Relaxed crystal structures

Sr2La2O5 (Cmce), relaxed in r2SCAN:
{"group": "Cmce", "cell": {"a": 12.277, "b": 6.821, "c": 6.858}, "sites": [["Sr", "8d", 0.2063, 0, 0], ["La", "8f", 0, 0.1673, 0.667], ["O", "4a", 0, 0, 0], ["O", "16g", 0.13, 0.1585, 0.3481]]}

Sr2La2O5 (Cmcm), relaxed in r2SCAN:
{"group": "Cmcm", "cell": {"a": 3.535, "b": 11.939, "c": 14.919}, "sites": [["Sr", "4a", 0, 0, 0], ["La", "8f", 0, 0.2627, 0.1156], ["Sr", "4c", 0, 0.5116, 0.25], ["O", "4c", 0, 0.1575, 0.25], ["O", "8f", 0, 0.3518, 0.5436], ["O", "8f", 0, 0.1033, 0.6441]]}

Sr3Ga2O6 (R-3), relaxed in r2SCAN:
{"group": "R-3", "cell": {"a": 11.45, "c": 14.128}, "sites": [["Sr", "3a", 0, 0, 0], ["Sr", "6c", 0, 0, 0.243], ["Sr", "9e", 0.5, 0, 0], ["Sr", "9d", 0.5, 0, 0.5], ["Ga", "18f", 0.1451, 0.8354, 0.5651], ["O", "18f", 0.2533, 0.9742, 0.4837], ["O", "18f", 0.1215, 0.9001, 0.6772], ["O", "18f", 0.2167, 0.7272, 0.544]]}

Sr3Ga2O6 (I4/mmm), relaxed in PBE0:
{"group": "I4/mmm", "cell": {"a": 3.847, "c": 20.173}, "sites": [["Sr", "2a", 0, 0, 0], ["Sr", "4e", 0, 0, 0.1817], ["Ga", "4e", 0, 0, 0.3958], ["O", "4e", 0, 0, 0.3035], ["O", "8g", 0, 0.5, 0.0844]]}

Sr3Ga2O6 (R-3), relaxed in PBE0:
{"group": "R-3", "cell": {"a": 11.449, "c": 14.143}, "sites": [["Sr", "3a", 0, 0, 0], ["Sr", "6c", 0, 0, 0.2419], ["Sr", "9e", 0.5, 0, 0], ["Sr", "9d", 0.5, 0, 0.5], ["Ga", "18f", 0.1435, 0.8342, 0.5651], ["O", "18f", 0.2515, 0.9719, 0.483], ["O", "18f", 0.1208, 0.8992, 0.6772], ["O", "18f", 0.2139, 0.7246, 0.5448]]}

Sr12Al14O33 (I-4), relaxed in r2SCAN:
{"group": "I-4", "cell": {"a": 12.345, "c": 12.265}, "sites": [["Sr", "4e", 0, 0, 0.3147], ["Sr", "4f", 0, 0.5, 0.5199], ["Sr", "8g", 0.1054, 0.2427, 0.1176], ["Sr", "8g", 0.1392, 0.7598, 0.6214], ["Al", "2a", 0, 0, 0], ["Al", "2c", 0, 0.5, 0.25], ["Al", "8g", 0.0127, 0.766, 0.8553], ["Al", "8g", 0.0187, 0.7299, 0.3889], ["Al", "8g", 0.1269, 0.2514, 0.6236], ["O", "2b", 0, 0, 0.5], ["O", "8g", 0.0366, 0.2044, 0.7231], ["O", "8g", 0.0415, 0.2977, 0.5182], ["O", "8g", 0.0412, 0.8902, 0.9193], ["O", "8g", 0.0513, 0.598, 0.34], ["O", "8g", 0.0701, 0.3182, 0.9314], ["O", "8g", 0.0631, 0.1957, 0.3035], ["O", "8g", 0.1439, 0.7114, 0.8285], ["O", "8g", 0.1511, 0.7805, 0.4169]]}

Sr12Al14O33 (P1), relaxed in r2SCAN:
{"group": "P1", "cell": {"a": 12.338, "b": 12.387, "c": 10.671, "alpha": 54.78, "beta": 54.63, "gamma": 89.96}, "sites": [["Sr", "1a", 0.695, 0.695, 0.61], ["Sr", "1a", 0.3102, 0.3204, 0.3781], ["Sr", "1a", 0.4708, 0.9666, 0.0537], ["Sr", "1a", -0.0017, 0.5085, 0.999], ["Sr", "1a", 0.9481, 0.1044, 0.3025], ["Sr", "1a", 0.7494, 0.6168, 0.2841], ["Sr", "1a", 0.3544, -0.0011, 0.7935], ["Sr", "1a", 0.8544, 0.2128, 0.7966], ["Sr", "1a", 0.4917, 0.1025, 0.2963], ["Sr", "1a", 0.2004, 0.6072, 0.304], ["Sr", "1a", 0.3512, 0.4651, 0.799], ["Sr", "1a", 0.8376, 0.7433, 0.8022], ["Al", "1a", -0.026, -0.0195, 0.0488], ["Al", "1a", 0.7269, 0.2415, 0.5387], ["Al", "1a", 0.1335, 0.8983, 0.755], ["Al", "1a", 0.0987, 0.3513, 0.7686], ["Al", "1a", 0.599, 0.8239, 0.3302], ["Al", "1a", 0.0661, 0.8578, 0.3308], ["Al", "1a", 0.6032, 0.3243, 0.8254], ["Al", "1a", 0.5355, 0.7516, 0.8972], ["Al", "1a", 0.0973, 0.3582, 0.2617], ["Al", "1a", 0.6389, 0.3918, 0.2619], ["Al", "1a", 0.4708, 0.6012, 0.3049], ["Al", "1a", 0.2258, 0.1078, 0.2929], ["Al", "1a", 0.8491, 0.4803, 0.7991], ["Al", "1a", 0.3445, 0.7306, 0.7989], ["O", "1a", 0.4962, 0.5672, 1.0017], ["O", "1a", 0.2818, 0.4523, 0.5071], ["O", "1a", 0.2194, 0.0609, 0.4881], ["O", "1a", 0.9102, 0.6706, 0.59], ["O", "1a", 0.4954, 0.7472, 0.592], ["O", "1a", 0.4844, 0.7441, 0.0989], ["O", "1a", 0.4166, 0.1644, 0.0839], ["O", "1a", 0.7974, 0.4709, 0.9977], ["O", "1a", 0.1981, 0.5409, 0.9994], ["O", "1a", 0.1008, 0.9552, 0.8856], ["O", "1a", 0.0036, 0.1659, 0.8943], ["O", "1a", 0.7823, 0.8479, 0.2234], ["O", "1a", -0.0112, 0.9376, 0.2253], ["O", "1a", 0.7021, 0.2615, 0.704], ["O", "1a", 0.5771, 0.0669, 0.7173], ["O", "1a", 0.9159, 0.2758, 0.3647], ["O", "1a", 0.7287, 0.3863, 0.3469], ["O", "1a", 0.1038, 0.361, 0.9206], ["O", "1a", 0.9735, 0.7399, 0.9061], ["O", "1a", 0.227, 0.8552, 0.1739], ["O", "1a", 0.6011, -0.0152, 0.1643], ["O", "1a", 0.7305, 0.865, 0.6574], ["O", "1a", 0.6008, 0.4824, 0.6629], ["O", "1a", 0.4834, 0.2305, 0.4137], ["O", "1a", 0.0953, 0.3616, 0.4224], ["O", "1a", 0.2889, 0.8629, 0.7004], ["O", "1a", -0.0035, 0.4362, 0.7109], ["O", "1a", 0.5139, 0.6643, 0.3901], ["O", "1a", 0.0879, 0.9589, 0.3913], ["O", "1a", 0.6997, 0.3488, 0.8907], ["O", "1a", 0.3917, 0.7729, 0.8971], ["O", "1a", 0.183, 0.2563, 0.2063], ["O", "1a", 0.6061, 0.5449, 0.2182]]}
